Relaxed structures from a DFT study of CH2CC adsorbed on W(110)

They can include metastable forms and reference structures, such as a clean host or a free molecule. Learned potentials proposed many of the starting structures, and made any amorphous part.

A slab (C3H2W64), relaxed in rev-vdW-DF2 with the first 32 atoms held:
69
Lattice="10.9878 0 0 -3.6626 10.3594 0 0 0 22.5" pbc="T T F"
W 0 0 6
W 2.747 0 6
W 5.494 0 6
W 8.241 0 6
W -0.916 2.59 6
W 1.831 2.59 6
W 4.578 2.59 6
W 7.325 2.59 6
W -1.831 5.18 6
W 0.916 5.18 6
W 3.663 5.18 6
W 6.41 5.18 6
W -2.747 7.769 6
W 0 7.769 6
W 2.747 7.769 6
W 5.494 7.769 6
W 0.916 1.295 8.243
W 3.663 1.295 8.243
W 6.41 1.295 8.243
W 9.156 1.295 8.243
W 0 3.885 8.243
W 2.747 3.885 8.243
W 5.494 3.885 8.243
W 8.241 3.885 8.243
W -0.916 6.475 8.243
W 1.831 6.475 8.243
W 4.578 6.475 8.243
W 7.325 6.475 8.243
W -1.831 9.064 8.243
W 0.916 9.064 8.243
W 3.663 9.064 8.243
W 6.41 9.064 8.243
W 5.482 0.008 10.497
W 8.236 0.002 10.488
W -0.913 2.583 10.498
W 1.839 2.585 10.502
W 4.578 2.603 10.485
W 7.327 2.588 10.485
W -1.825 5.175 10.496
W 0.923 5.179 10.498
W 3.674 5.196 10.461
W 6.415 5.179 10.491
W -2.745 7.765 10.491
W 0.002 7.769 10.485
W 2.743 7.774 10.488
W 5.494 7.77 10.496
W 7.314 10.344 10.461
W -0.929 10.355 10.485
W 9.133 1.3 12.648
W 5.52 3.886 12.643
W 1.818 6.495 12.648
W 4.57 6.463 12.644
W -1.824 9.039 12.643
W 6.418 9.076 12.644
W 0.901 1.261 12.667
W 6.429 1.297 12.666
W 2.774 3.911 12.667
W 8.235 3.892 12.668
W -0.925 6.478 12.668
W 7.317 6.48 12.665
W 0.92 9.045 12.666
W 3.669 9.06 12.654
W 3.714 1.259 12.764
W -0.04 3.913 12.755
C 1.242 3.007 14.022
C 2.365 2.217 14.209
C 3.356 1.511 14.984
H 3.023 0.62 15.524
H 4.088 2.117 15.527

A slab (C3H2W64), relaxed in rev-vdW-DF2 with the first 32 atoms held:
69
Lattice="10.9878 0 0 -3.6626 10.3594 0 0 0 22.5" pbc="T T F"
W 0 0 6
W 2.747 0 6
W 5.494 0 6
W 8.241 0 6
W -0.916 2.59 6
W 1.831 2.59 6
W 4.578 2.59 6
W 7.325 2.59 6
W -1.831 5.18 6
W 0.916 5.18 6
W 3.663 5.18 6
W 6.41 5.18 6
W -2.747 7.769 6
W 0 7.769 6
W 2.747 7.769 6
W 5.494 7.769 6
W 0.916 1.295 8.243
W 3.663 1.295 8.243
W 6.41 1.295 8.243
W 9.156 1.295 8.243
W 0 3.885 8.243
W 2.747 3.885 8.243
W 5.494 3.885 8.243
W 8.241 3.885 8.243
W -0.916 6.475 8.243
W 1.831 6.475 8.243
W 4.578 6.475 8.243
W 7.325 6.475 8.243
W -1.831 9.064 8.243
W 0.916 9.064 8.243
W 3.663 9.064 8.243
W 6.41 9.064 8.243
W 4.59 2.622 10.448
W 5.496 0.024 10.48
W 8.243 -0.001 10.486
W -0.904 2.58 10.495
W 1.84 2.586 10.5
W 7.335 2.591 10.494
W -1.825 5.167 10.492
W 0.911 5.18 10.492
W 3.656 5.188 10.487
W 6.409 5.182 10.491
W -0.013 7.773 10.511
W 2.733 7.778 10.493
W 5.483 7.772 10.481
W 8.227 7.758 10.476
W -3.65 10.352 10.502
W -0.906 10.356 10.492
W 6.422 1.293 12.638
W 5.487 3.872 12.638
W 7.283 6.459 12.633
W 0.894 1.287 12.692
W 3.675 1.329 12.691
W 9.174 1.285 12.662
W 0.006 3.876 12.664
W 2.738 3.891 12.659
W 8.239 3.879 12.656
W -0.901 6.449 12.686
W 1.842 6.453 12.669
W 4.566 6.477 12.659
W -1.919 8.997 12.727
W 0.951 9.033 12.718
W 6.384 9.046 12.656
W 3.646 9.063 12.658
C -0.532 10.273 14.037
C -0.416 8.964 14.426
C -1.323 7.91 14.724
H -0.855 6.903 14.888
H -2.175 8.059 15.4

A slab (C3H2W64), relaxed in rev-vdW-DF2 with the first 32 atoms held:
69
Lattice="10.9878 0 0 -3.6626 10.3594 0 0 0 22.5" pbc="T T F"
W 0 0 6
W 2.747 0 6
W 5.494 0 6
W 8.241 0 6
W -0.916 2.59 6
W 1.831 2.59 6
W 4.578 2.59 6
W 7.325 2.59 6
W -1.831 5.18 6
W 0.916 5.18 6
W 3.663 5.18 6
W 6.41 5.18 6
W -2.747 7.769 6
W 0 7.769 6
W 2.747 7.769 6
W 5.494 7.769 6
W 0.916 1.295 8.243
W 3.663 1.295 8.243
W 6.41 1.295 8.243
W 9.156 1.295 8.243
W 0 3.885 8.243
W 2.747 3.885 8.243
W 5.494 3.885 8.243
W 8.241 3.885 8.243
W -0.916 6.475 8.243
W 1.831 6.475 8.243
W 4.578 6.475 8.243
W 7.325 6.475 8.243
W -1.831 9.064 8.243
W 0.916 9.064 8.243
W 3.663 9.064 8.243
W 6.41 9.064 8.243
W 0.006 0.001 10.495
W 8.235 0.015 10.473
W -0.917 2.591 10.492
W 1.832 2.582 10.494
W 4.583 2.587 10.484
W 7.325 2.596 10.484
W 0.892 5.168 10.457
W 3.636 5.167 10.465
W 6.404 5.188 10.495
W 9.146 5.189 10.493
W -2.744 7.766 10.493
W 0.008 7.761 10.5
W 2.76 7.76 10.504
W 5.488 7.776 10.502
W -0.909 10.356 10.494
W 1.838 10.356 10.494
W 0.011 3.904 12.641
W 2.751 3.88 12.626
W 5.501 3.877 12.648
W 6.44 9.107 12.639
W 0.919 1.303 12.659
W 3.675 1.287 12.661
W 6.421 1.301 12.662
W 9.15 1.32 12.65
W 8.238 3.89 12.66
W 4.656 6.435 12.707
W -0.92 6.488 12.669
W 1.831 6.482 12.727
W 7.358 6.466 12.697
W -1.818 9.066 12.662
W 0.899 9.1 12.668
W 3.689 9.132 12.726
C 3.08 7.356 14.044
C 4.326 7.853 14.388
C 5.473 7.106 14.835
H 6.396 7.657 15.076
H 5.3 6.259 15.509
